Relaxed structures: amorphous SiO2/HfO2 with an oxide layer of 50% Nb and 50% Te

Each slab has the added oxide between SiO2 below and HfO2 above. Learned potentials melted, quenched and relaxed it. DFT then relaxed only its middle, for up to 12 steps.

A slab (Hf24Nb4O114Si24Te4), relaxed in r2SCAN:
170
Lattice="10.5 0 0 0 10.5 0 0 0 30" pbc="T T F"
O 1.109 0.936 5.338
O 3.78 10.468 5.259
O 9.047 0.356 5.548
O 6.567 9.819 5.518
O 8.426 7.992 5.676
Si 2.573 0.771 6.019
Si 8.095 9.594 6.05
Si 10.237 1.318 6.173
O 10.096 2.97 6.183
O 6.473 6.124 6.175
Si 5.128 10.182 6.183
O 3.135 2.263 6.357
O 8.878 5.301 6.422
Si 7.968 6.648 6.532
O 5.051 3.951 6.702
O 5.435 1.147 6.865
Si 9.962 4.317 7.145
O 4.681 8.892 7.068
Si 4.541 2.48 7.153
Si 5.628 5.337 7.325
O 0.673 5.413 7.425
O 2.347 10.496 7.454
O 10.433 0.871 7.728
O 8.275 9.634 7.663
O 2.32 7.533 7.843
O 4.578 6.407 7.933
O 7.896 7.128 8.101
Si 3.906 7.888 8.082
Si 0.96 6.769 8.319
O 10.276 7.886 8.306
O 6.603 4.826 8.524
Si 1.273 0.52 8.559
O 9.624 3.639 8.592
Si 8.754 8.41 8.615
O 4.354 2.448 8.76
O 1.399 2.083 9.169
O 3.98 8.603 9.516
Si 10.496 2.77 9.699
O 1.139 6.061 9.769
O 1.682 10.085 9.806
O 8.654 9.203 10.012
O 9.624 1.448 10.131
Si 6.452 4.512 10.11
Si 4.316 2.636 10.392
O 7.357 3.203 10.521
Si 2.855 9.183 10.522
O 4.915 4.15 10.55
Si 9.002 0.098 10.797
O 5.392 1.551 10.919
O 0.367 3.808 10.919
O 6.9 5.79 10.985
Si 0.468 5.439 11.092
O 1.972 8.005 11.146
O 9.472 6.032 11.18
O 7.693 0.645 11.542
Si 6.819 1.994 11.502
O 3.098 2.439 11.5
O 3.677 9.804 11.746
O 10.099 10.054 11.806
Si 8.109 6.008 12.037
O 1.271 5.978 12.442
Si 1.858 7.497 12.661
O 7.94 7.502 12.676
O 1.598 0.731 13.027
Si 2.872 1.79 12.999
O 6.705 2.602 12.991
O 8.161 4.805 13.113
Si 0.416 10.125 13.148
O 0.905 8.599 13.448
O 3.25 7.695 13.477
O 4.145 0.98 13.589
Nb 4.178 9.534 13.632
O 5.874 9.126 13.834
Si 7.622 3.523 13.952
O 2.519 2.893 14.183
O 9.894 0.013 14.342
O 8.891 2.629 14.434
Te 7.861 7.99 14.511
O 6.626 6.659 14.844
O 9.39 6.782 14.814
O 6.756 3.978 15.227
O 3.379 9.713 15.455
Nb 9.837 1.47 15.594
Te 3.241 5.798 15.704
O 1.22 5.728 15.853
Te 2.417 2.358 16.124
O 0.628 2.911 16.077
O 1.142 0.523 16.194
Te 1.755 9.131 16.294
Nb 6.866 5.469 16.461
O 5.017 5.634 16.519
Nb 10.015 6.126 16.494
O 8.731 0.863 16.825
O 3.045 4.14 16.794
O 8.802 4.586 16.777
O 3.145 7.366 16.81
O 7.973 7.095 16.969
O 10.452 7.72 17.337
O 2.204 9.478 18.123
O 6.873 5.2 18.376
O 2.131 2.327 18.52
O 7.418 9.494 18.616
O 7.352 2.394 18.685
O 2.032 5.835 18.748
Hf 8.752 7.929 18.73
O 4.596 2.344 18.752
O 9.876 2.422 18.756
O 9.689 5.85 18.752
O 4.578 9.386 18.805
O 9.92 9.638 18.776
O 4.469 5.871 18.927
Hf 8.54 0.722 19.005
Hf 8.573 4.043 18.978
Hf 3.38 7.569 18.984
Hf 3.476 0.661 19.073
Hf 3.29 4.134 19.059
O 7.175 7.474 20.07
Hf 0.743 2.37 20.2
Hf 6.029 2.402 20.241
Hf 6 5.811 20.234
Hf 0.67 5.893 20.205
Hf 6.065 9.312 20.189
O 1.907 7.798 20.312
Hf 0.694 9.432 20.28
O 1.932 0.565 20.351
O 7.118 0.623 20.494
O 1.888 4.063 20.482
O 7.21 4.139 20.564
O 9.884 7.696 20.603
O 4.618 0.647 20.706
O 9.873 0.704 20.717
O 4.625 4.076 20.684
O 9.898 4.153 20.657
O 4.673 7.649 20.695
O 0.533 2.391 22.35
O 0.536 5.887 22.348
O 0.535 9.388 22.35
O 5.786 2.391 22.355
O 5.785 5.893 22.356
O 5.788 9.388 22.354
O 8.506 2.392 22.543
O 8.508 5.895 22.543
O 8.51 9.392 22.544
O 3.26 2.394 22.552
O 3.258 5.895 22.55
O 3.258 9.396 22.552
Hf 4.374 0.644 22.843
Hf 9.623 0.644 22.832
Hf 4.374 4.146 22.84
Hf 9.622 4.143 22.83
Hf 4.372 7.646 22.842
Hf 9.624 7.643 22.831
Hf 1.787 2.393 23.936
Hf 7.04 2.391 23.938
Hf 1.786 5.891 23.936
Hf 7.041 5.893 23.937
Hf 1.785 9.392 23.937
Hf 7.042 9.39 23.938
O 0.494 0.642 24.305
O 5.748 0.642 24.312
O 0.493 4.143 24.304
O 5.747 4.145 24.313
O 0.492 7.643 24.305
O 5.746 7.648 24.312
O 2.934 0.644 24.367
O 8.189 0.642 24.359
O 2.934 4.143 24.364
O 8.187 4.143 24.356
O 2.932 7.643 24.365
O 8.189 7.641 24.361

A slab (Hf24Nb4O114Si24Te4), relaxed in r2SCAN:
170
Lattice="10.5 0 0 0 10.5 0 0 0 30" pbc="T T F"
O 0.8 4.905 5.283
O 2.121 7.28 5.267
O 0.813 2.128 5.628
O 10.127 7.461 5.638
O 3.674 9.359 5.572
O 4.831 1.484 5.676
O 3.021 3.514 5.743
Si 0.868 6.426 5.85
O 6.137 9.443 5.907
Si 1.425 3.586 6.031
O 0.05 10.174 6.041
Si 3.241 7.932 6.238
Si 4.831 10.38 6.15
Si 4.372 2.923 6.432
O 5.405 4.219 6.416
O 4.287 6.705 6.423
Si 9.913 8.779 6.591
O 6.742 6.724 6.659
Si 0.687 0.964 6.778
O 8.355 8.876 6.821
Si 6.857 8.357 6.903
Si 5.452 5.758 7.03
O 2.126 0.716 7.52
O 1.055 6.288 7.469
O 1.073 3.748 7.606
O 4.603 10.493 7.743
O 2.691 8.242 7.756
O 10.264 1.556 8.002
O 4.023 2.496 7.975
O 0.096 8.623 8.053
Si 3.498 0.993 8.373
Si 1.317 7.613 8.359
O 6.269 8.581 8.389
O 5.309 5.519 8.636
Si 0.381 2.865 8.761
O 9.516 3.606 9.315
O 3.402 0.57 9.92
O 1.527 3.065 9.941
O 1.38 7.115 9.879
Si 6.177 8.646 9.976
O 6.861 4.021 10.123
Si 5.392 4.745 10.085
O 8.057 1.663 10.211
O 4.125 3.663 10.322
O 4.557 8.575 10.296
Si 8.309 3.265 10.352
O 7.229 7.511 10.477
O 6.692 10.039 10.595
Si 3.49 9.68 10.823
Si 2.601 3.74 10.987
O 9.825 8.277 10.984
O 1.948 9.257 11.042
Si 0.918 7.989 11.165
O 5.184 5.765 11.346
Si 7.549 0.666 11.371
Si 8.483 7.481 11.514
O 2.671 5.208 11.707
O 8.914 5.918 11.729
O 8.868 3.409 11.866
O 4.117 10.201 12.231
O 6.473 1.484 12.309
O 2.25 2.795 12.304
O 8.658 0.135 12.4
Te 4.592 1.536 12.42
Si 4.053 5.681 12.556
O 1.157 7.288 12.58
O 7.972 8.155 12.869
Te 8.964 4.732 13.289
O 4.541 4.372 13.463
O 3.883 6.895 13.577
Si 1.536 2.904 13.783
O 0.092 3.656 13.777
Si 0.587 7.277 14.1
Nb 8.374 9.613 14.085
O 1.401 1.336 14.222
O 4.473 1.307 14.217
O 9.886 6.211 14.184
O 0.098 8.857 14.369
O 6.844 10.377 14.623
O 7.679 2.594 14.92
O 2.526 3.584 14.862
Si 4.064 4.13 15.029
O 9.489 0.45 15.216
O 1.665 6.879 15.209
Nb 1.182 10.297 15.303
O 8.255 8.19 15.372
O 2.685 9.272 15.396
Hf 5.867 1.453 15.694
Nb 3.51 7.324 15.692
O 5.106 3.246 15.838
O 4.025 5.479 15.896
O 5.32 8.017 15.853
Te 8.998 2.092 16.093
Nb 7.014 7.754 16.677
O 0.925 0.342 16.993
O 7.647 6.05 17.048
O 4.777 0.722 17.103
O 7.572 1.315 17.113
O 3.328 7.157 17.582
O 7.594 9.058 17.82
O 9.628 1.655 18.729
O 9.404 4.392 18.748
O 6.008 7.166 18.658
O 2.469 1.8 18.778
O 5.965 4.548 18.826
O 2.531 9.708 18.846
Hf 7.99 0.272 18.922
Hf 4.111 0.504 18.912
O 2.675 4.634 18.867
Te 0.54 5.677 18.92
Hf 4.312 5.847 18.891
O 9.749 9.667 18.935
O 9.485 6.853 18.968
Hf 0.839 0.559 19.127
Hf 7.669 5.813 19.082
O 5.988 10.242 19.255
O 7.583 2.017 20.134
O 4.453 2.073 20.208
O 1.041 7.185 20.168
Hf 9.453 3.045 20.264
Hf 2.601 3.192 20.253
O 4.173 7.254 20.334
Hf 6.018 8.523 20.306
Hf 6.025 3.296 20.408
Hf 9.538 8.355 20.386
Hf 2.576 8.505 20.423
O 0.775 2.081 20.592
O 0.658 4.613 20.595
O 7.683 7.285 20.551
O 7.79 4.522 20.805
O 4.304 4.573 20.832
O 7.918 9.75 20.798
O 0.834 9.748 20.862
O 4.204 9.777 20.856
O 2.537 3.394 22.457
O 6.034 3.396 22.459
O 9.535 3.39 22.461
O 2.536 8.642 22.473
O 6.034 8.643 22.473
O 9.535 8.639 22.472
O 2.536 0.668 22.661
O 6.039 0.668 22.663
O 9.536 0.663 22.666
O 2.535 5.92 22.658
O 6.041 5.92 22.663
O 9.538 5.918 22.659
Hf 0.786 4.806 22.943
Hf 4.287 4.808 22.943
Hf 7.788 4.806 22.947
Hf 0.788 10.054 22.957
Hf 4.286 10.055 22.957
Hf 7.785 10.053 22.959
Hf 2.538 2.144 24.043
Hf 6.037 2.144 24.044
Hf 9.537 2.139 24.045
Hf 2.537 7.387 24.052
Hf 6.038 7.389 24.054
Hf 9.538 7.386 24.052
O 0.789 3.434 24.414
O 4.283 3.436 24.414
O 7.783 3.433 24.416
O 0.787 8.681 24.428
O 4.285 8.681 24.428
O 7.782 8.68 24.43
O 0.787 0.996 24.475
O 4.287 0.997 24.473
O 7.787 0.995 24.478
O 0.786 6.24 24.474
O 4.287 6.241 24.472
O 7.792 6.24 24.477

A slab (Hf24Nb4O114Si24Te4), relaxed in r2SCAN:
170
Lattice="10.5 0 0 0 10.5 0 0 0 30" pbc="T T F"
O 8.537 1.519 5.344
O 7.318 6.586 5.446
O 7.627 9.33 5.38
O 8.149 4.062 5.619
O 9.685 7.836 5.576
O 0.241 3.421 5.687
O 1.026 5.926 5.85
Si 9.214 2.897 6.003
O 5.529 4.662 5.991
Si 8.112 7.9 6.01
Si 7.677 0.293 6.075
O 2.837 4.144 6.238
Si 7.079 5.138 6.18
Si 0.442 7.311 6.429
O 6.146 0.677 6.508
Si 1.261 4.443 6.488
O 1.574 8.473 6.695
Si 4.309 4.074 6.917
O 4.557 2.524 7.229
O 8.451 0.153 7.492
O 9.367 2.627 7.601
O 7.882 7.853 7.631
Si 5.653 1.527 7.827
O 7.405 5.312 7.772
O 10.353 6.924 7.88
O 3.285 7.091 7.992
O 0.984 4.418 8.108
Si 2.449 8.462 8.078
Si 8.473 1.536 8.361
O 7.002 2.208 8.431
O 4.376 4.827 8.351
O 3.362 9.729 8.426
Si 7.291 6.694 8.62
O 5.745 7.101 8.769
Si 4.351 6.326 8.927
Si 0.503 5.764 9.029
O 5.382 0.531 9.058
O 1.477 8.624 9.446
Si 4.129 10.3 9.713
O 8.845 1.175 9.867
O 1.886 6.062 9.853
O 7.787 6.812 10.103
O 10.011 5.671 10.339
O 3.312 0.972 10.449
O 4.262 5.93 10.486
O 4.47 9.139 10.785
O 7.569 9.384 10.892
Si 8.719 0.027 11.011
Si 0.981 8.959 10.965
O 10.117 9.792 10.953
Si 2.803 5.958 11.198
Si 7.461 7.813 11.341
O 0.685 7.561 11.713
Si 9.985 6.458 11.837
O 1.95 9.87 11.907
Si 2.744 0.793 11.956
Te 7.344 2.685 12.047
O 2.296 4.704 12.038
O 6.023 7.506 12
O 3.193 7.237 12.145
Si 4.542 8.159 12.097
O 1.882 2.106 12.243
O 8.367 0.993 12.291
O 8.682 7.35 12.265
O 8.748 3.794 12.373
O 3.934 0.763 13.038
Si 2.136 3.465 13.088
O 10.258 5.627 13.168
O 4.436 8.848 13.559
O 6.688 2.41 13.741
O 3.519 3.436 13.946
O 6.366 10.437 13.897
O 0.912 3.557 14.095
Si 4.788 10.363 14.089
Nb 9.606 4.228 14.386
O 8.903 9.828 14.369
Nb 7.847 0.935 14.724
O 9.074 2.375 14.724
O 7.777 5.015 14.675
O 3.781 5.953 14.716
Si 3.842 4.407 15.207
Te 2.695 7.547 15.156
O 4.329 0.119 15.624
O 5.319 4.051 15.776
O 1.176 9.276 15.814
O 1.297 6.54 15.9
Nb 9.806 9.24 15.931
O 10.048 4.747 16.119
Te 6.758 5.257 16.248
O 6.928 0.96 16.316
O 2.716 4.14 16.358
O 3.714 7.82 16.667
O 9.387 0.317 16.765
O 9.076 7.826 16.784
Te 1.986 0.566 17.122
O 7.613 3.902 17.181
Nb 1.284 5.059 17.193
Hf 5.293 0.605 17.381
O 3.504 1.586 17.887
O 0.496 3.675 18.218
O 2.458 9.65 18.282
O 0.736 1.177 18.401
O 2.361 5.997 18.47
O 7.773 6.105 18.51
O 5.156 9.45 18.487
O 10.345 6.072 18.568
O 5.088 6.17 18.585
O 7.791 9.418 18.592
O 5.798 2.09 18.683
Hf 8.975 4.4 18.658
Hf 3.831 7.683 18.731
Hf 9.134 0.417 18.903
O 10.384 9.267 18.856
Hf 8.977 7.714 18.955
O 8.833 2.415 19.171
Hf 3.917 2.301 19.89
Hf 0.817 2.532 20.091
O 2.439 3.647 20.06
Hf 6.36 5.991 20.085
Hf 1.125 6.087 20.21
O 2.315 7.854 20.186
Hf 6.4 9.433 20.176
Hf 1.391 9.721 20.169
Hf 6.933 2.448 20.313
O 7.653 4.352 20.255
O 7.67 0.555 20.434
O 2.38 1.007 20.397
O 7.518 7.7 20.423
O 5.135 3.874 20.615
O 10.355 4.312 20.635
O 4.994 7.772 20.585
O 10.33 0.641 20.669
O 5.079 0.769 20.71
O 10.243 7.486 20.673
O 1.004 2.422 22.306
O 6.251 2.426 22.285
O 1.002 5.926 22.308
O 6.249 5.931 22.287
O 1.003 9.428 22.307
O 6.248 9.437 22.283
O 3.722 2.429 22.489
O 8.976 2.423 22.493
O 3.72 5.93 22.485
O 8.976 5.927 22.496
O 3.72 9.43 22.487
O 8.976 9.426 22.491
Hf 4.839 0.68 22.768
Hf 10.094 0.675 22.788
Hf 4.838 4.18 22.768
Hf 10.091 4.175 22.79
Hf 4.837 7.681 22.766
Hf 10.092 7.678 22.79
Hf 2.258 2.426 23.887
Hf 7.499 2.424 23.874
Hf 2.258 5.927 23.888
Hf 7.499 5.928 23.875
Hf 2.258 9.428 23.888
Hf 7.499 9.428 23.872
O 6.207 0.684 24.244
O 6.206 4.182 24.242
O 6.207 7.687 24.237
O 0.963 0.679 24.265
O 3.407 0.676 24.305
O 8.649 0.674 24.306
O 0.961 4.177 24.265
O 3.405 4.179 24.303
O 8.645 4.175 24.306
O 0.962 7.679 24.265
O 3.406 7.677 24.304
O 8.646 7.678 24.308

A slab (Hf24Nb4O114Si24Te4), relaxed in r2SCAN:
170
Lattice="10.5 0 0 0 10.5 0 0 0 30" pbc="T T F"
O 0.289 7.352 5.337
O 8.168 8.371 5.336
O 7.539 0.433 5.495
O 8.546 5.795 5.545
O 2.95 8.216 5.542
O 5.524 9.154 5.467
O 7.878 3.098 5.871
Si 9.219 7.242 5.87
Si 7.068 9.426 5.937
O 3.415 0.221 6.197
O 10.325 4.081 6.242
Si 4.06 9.236 6.196
O 9.895 1.526 6.264
Si 1.636 7.568 6.263
Si 8.265 1.59 6.372
O 1.94 2.366 6.39
Si 8.732 4.411 6.364
Si 0.412 2.685 6.807
O 2.099 6.208 7.036
Si 2.875 1.327 7.241
O 9.375 7.399 7.487
O 1.203 8.597 7.453
O 7.112 9.356 7.569
O 4.313 8.902 7.748
O 4.19 2.051 7.887
O 8.316 4.594 7.907
O 7.849 1.303 7.951
O 6.33 6.767 7.985
O 9.588 9.929 8.201
Si 10.303 8.498 8.251
O 1.874 0.763 8.431
O 0.317 2.795 8.436
O 5.764 4.244 8.436
O 3.12 4.274 8.461
Si 2.657 5.803 8.511
Si 8.041 10.284 8.537
Si 6.94 5.32 8.563
Si 5.113 7.717 8.628
Si 4.426 3.384 8.79
O 3.954 6.67 8.967
Si 0.962 1.713 9.46
O 1.541 5.888 9.634
O 10.481 7.955 9.787
O 7.225 5.641 10.125
O 5.561 8.276 10.082
O 7.811 10.46 10.102
O 10.38 0.825 10.301
O 4.774 2.921 10.271
Si 0.413 6.56 10.516
O 1.782 2.577 10.559
O 9.731 5.485 10.671
Si 9.027 0.434 11.106
Si 8.262 5.57 11.337
O 4.108 0.762 11.681
Si 4.691 2.237 11.713
Si 5.319 8.143 11.691
O 9.216 9.544 11.918
O 8.616 1.673 12.039
O 1.013 6.792 12.032
Si 2.044 2.732 12.167
O 8.335 6.968 12.224
O 3.912 8.73 12.202
O 8.004 4.264 12.252
O 5.399 6.595 12.277
O 6.602 8.932 12.35
O 6.135 2.33 12.438
O 3.571 3.16 12.47
Si 8.144 8.548 12.645
O 1.173 4.044 12.715
O 1.669 1.311 12.818
Si 7.649 2.748 12.821
Nb 2.826 10.194 12.932
O 3.193 6.036 13.509
O 1.445 9.222 13.492
Te 1.389 5.723 13.552
Si 4.839 6.122 13.749
O 8.446 8.868 14.211
O 5.331 4.675 14.265
O 7.898 2.691 14.389
O 3.743 0.076 14.536
O 5.242 7.258 14.837
Te 9.863 10.159 14.794
Te 8.241 5.611 14.947
Te 5.565 0.06 15.098
O 9.572 4.357 15.304
O 3.002 3.071 15.428
O 0.527 1.83 15.528
O 9.442 6.913 15.535
O 5.467 1.754 15.787
O 8.534 0.472 15.958
Hf 4.81 3.724 15.971
Hf 9.18 2.496 16.089
O 0.108 9.22 16.21
O 7.065 5.483 16.429
O 5.055 9.465 16.549
O 4.282 5.503 16.748
Nb 1.871 2.468 16.839
Hf 5.519 7.277 16.861
O 0.868 4.042 17.27
Hf 9.538 7.773 17.374
O 7.374 8.132 17.436
O 2.439 0.64 17.612
O 8.435 3.126 17.757
O 3.301 3.178 17.965
O 5.785 3.572 18.019
O 10.455 1.636 18.07
O 9.218 5.863 18.133
O 0.795 7.386 18.2
O 5.862 0.724 18.31
O 5.806 5.985 18.528
Hf 7.509 4.725 18.644
O 4.541 8.182 18.575
O 9.441 9.454 18.586
Hf 7.47 10.004 18.585
Hf 4.027 10.221 18.6
Nb 0.478 5.298 18.732
O 2.457 5.6 18.741
Hf 0.733 10.395 18.703
Nb 4.193 4.732 18.862
O 2.324 9.313 19.492
O 10.409 3.943 19.826
Hf 5.905 2.14 19.888
Hf 9.412 2.224 19.932
Hf 2.337 7.343 19.954
O 6.791 9.051 20.034
O 7.775 0.921 20.084
O 7.565 3.395 20.14
Hf 5.982 7.305 20.099
O 4.335 0.726 20.283
O 4.573 3.682 20.288
O 7.495 6.065 20.331
O 0.358 0.773 20.405
O 4.111 6.328 20.434
O 0.731 6.295 20.46
O 2.382 2.1 22.096
O 5.878 2.097 22.094
O 9.382 2.095 22.094
O 2.374 7.348 22.09
O 5.881 7.346 22.092
O 9.383 7.345 22.092
O 2.38 4.822 22.285
O 5.881 4.82 22.286
O 9.381 4.817 22.281
O 2.381 10.074 22.287
O 5.881 10.07 22.284
O 9.381 10.07 22.283
Hf 0.632 0.69 22.577
Hf 4.132 0.691 22.578
Hf 7.631 0.688 22.576
Hf 0.63 5.94 22.574
Hf 4.13 5.938 22.573
Hf 7.633 5.937 22.575
Hf 2.38 3.354 23.678
Hf 5.88 3.353 23.677
Hf 9.381 3.353 23.676
Hf 2.379 8.602 23.674
Hf 5.88 8.603 23.674
Hf 9.381 8.602 23.675
O 0.631 2.062 24.05
O 7.63 2.061 24.046
O 0.63 7.311 24.048
O 4.127 7.313 24.041
O 7.633 7.311 24.044
O 4.131 2.063 24.051
O 0.628 4.504 24.103
O 4.13 4.504 24.104
O 7.632 4.503 24.104
O 0.629 9.753 24.104
O 4.131 9.753 24.104
O 7.63 9.752 24.103

A slab (Hf24Nb4O114Si24Te4), relaxed in r2SCAN:
170
Lattice="10.5 0 0 0 10.5 0 0 0 30" pbc="T T F"
O 8.62 4.161 5.226
O 5.714 4.137 5.418
O 0.747 5.16 5.384
O 2.702 7.331 5.511
O 5.277 7.773 5.698
O 3.892 2.138 5.846
O 7.341 6.293 5.835
Si 7.195 4.681 5.896
Si 10.064 4.243 6.045
O 3.81 9.864 6.023
O 3.202 4.806 6.134
Si 2.022 5.938 6.101
Si 4.367 3.67 6.269
Si 3.845 8.242 6.266
O 0.061 2.708 6.395
O 7.486 8.92 6.484
Si 6.628 7.547 6.552
O 9.301 0.423 6.664
Si 3.911 0.792 6.804
Si 8.727 9.537 7.315
O 7.202 4.192 7.434
O 9.757 8.275 7.397
Si 9.943 1.676 7.519
O 9.688 4.899 7.497
O 1.394 6.51 7.483
O 2.667 0.768 7.815
O 5.21 1.019 7.8
O 4.679 3.568 7.858
O 3.847 7.892 7.87
O 6.277 7.185 8.118
Si 0.535 7.675 8.204
Si 8.517 4.153 8.354
O 1.433 8.998 8.448
O 8.979 2.593 8.471
O 0.371 0.977 8.65
Si 5.148 2.332 8.787
O 8.257 10.079 8.766
Si 1.675 0.043 8.852
Si 4.896 7.31 8.976
O 6.578 2.418 9.53
O 0.102 6.922 9.548
O 8.175 4.833 9.751
O 4.697 5.947 9.836
O 4.063 2.441 9.99
O 4.767 8.461 10.082
O 2.081 0.182 10.439
Si 8.325 9.897 10.392
O 2.284 5.662 10.498
O 5.535 0.336 10.692
Si 0.8 6.133 10.78
Si 6.611 1.54 10.889
O 7.16 8.91 10.95
O 9.655 9.179 10.969
O 8.066 0.873 11.091
O 10.406 4.827 11.12
Si 3.755 5.687 11.14
Si 5.598 9.296 11.149
Si 8.805 5.12 11.199
O 8.61 6.691 11.525
Si 4.276 2.717 11.571
O 4.068 4.29 11.882
Si 2.029 0.705 11.993
O 5.841 2.414 12.035
O 0.65 7.215 11.983
Si 9.653 7.866 11.956
O 0.663 1.552 12.331
O 3.238 1.773 12.329
O 8.1 4.178 12.281
O 3.785 6.859 12.258
O 5.044 9.131 12.645
O 2.148 10.053 13.119
O 9.273 8.218 13.459
Si 0.048 1.506 13.841
Te 4.72 7.551 13.79
O 9.469 0.319 13.955
Te 7.947 3.384 14.055
O 9.811 2.951 14.206
O 7.073 9.158 14.578
O 3.992 5.768 14.723
O 3.474 8.514 14.789
O 1.248 1.238 14.921
O 8.06 5.06 14.877
Nb 9.067 9.214 15.024
Nb 2.074 9.966 15.145
Te 2.846 4.527 15.463
O 0.496 9.115 15.54
O 4.224 3.203 15.774
Te 6.471 10.486 15.804
O 7.126 2.753 15.998
O 8.697 7.601 16.146
O 8.329 0.067 16.291
Nb 8.197 5.913 16.701
O 2.763 10.357 16.831
Nb 5.663 3.142 17.032
O 6.399 5.034 17.179
O 9.7 5.074 17.151
O 2.825 5.175 17.161
O 6.096 9.383 17.211
O 5.583 1.46 17.811
O 8.002 6.441 18.681
O 4.773 3.785 18.823
O 0.904 1.121 18.88
O 0.917 9.107 18.922
Hf 2.557 10.31 18.938
O 8.118 1.131 18.975
O 1.052 3.893 19.025
O 1.037 6.384 18.991
O 4.534 6.402 19.046
O 8.136 9.148 19.007
O 8.01 3.949 19.112
Hf 6.421 10.34 19.099
Hf 2.728 5.307 19.239
O 4.454 9.471 19.151
Hf 9.871 5.129 19.279
Hf 6.286 5.298 19.331
Hf 9.765 10.482 19.375
O 3.012 1.448 20.14
Hf 1.084 2.507 20.419
O 6.158 1.426 20.5
Hf 8.038 2.517 20.481
Hf 4.583 2.635 20.538
Hf 1.017 7.801 20.494
Hf 8.059 7.826 20.497
Hf 4.498 7.91 20.476
O 9.714 6.642 20.674
O 6.347 6.747 20.726
O 9.817 1.411 20.812
O 2.776 6.726 20.75
O 9.831 3.902 20.933
O 2.862 3.956 20.886
O 2.648 9.238 20.884
O 6.338 9.236 20.902
O 6.236 3.996 20.97
O 9.8 9.199 20.981
O 1.035 2.813 22.599
O 4.533 2.818 22.597
O 8.042 2.813 22.599
O 1.038 8.062 22.607
O 4.537 8.066 22.605
O 8.046 8.061 22.608
O 1.034 0.09 22.802
O 4.535 0.092 22.797
O 8.038 0.088 22.801
O 1.036 5.34 22.8
O 4.538 5.344 22.792
O 8.038 5.341 22.797
Hf 2.787 4.23 23.081
Hf 6.287 4.231 23.08
Hf 9.787 4.228 23.085
Hf 2.784 9.478 23.089
Hf 6.285 9.479 23.089
Hf 9.787 9.476 23.093
Hf 1.034 1.567 24.187
Hf 4.534 1.568 24.181
Hf 8.036 1.565 24.185
Hf 1.038 6.813 24.191
Hf 4.539 6.814 24.187
Hf 8.04 6.812 24.19
O 2.785 0.422 24.611
O 6.283 0.421 24.609
O 9.784 0.419 24.615
O 2.784 2.863 24.555
O 6.284 2.861 24.551
O 9.785 2.861 24.561
O 2.791 5.667 24.609
O 6.287 5.668 24.608
O 9.787 5.666 24.613
O 2.786 8.11 24.563
O 6.289 8.11 24.561
O 9.79 8.108 24.57
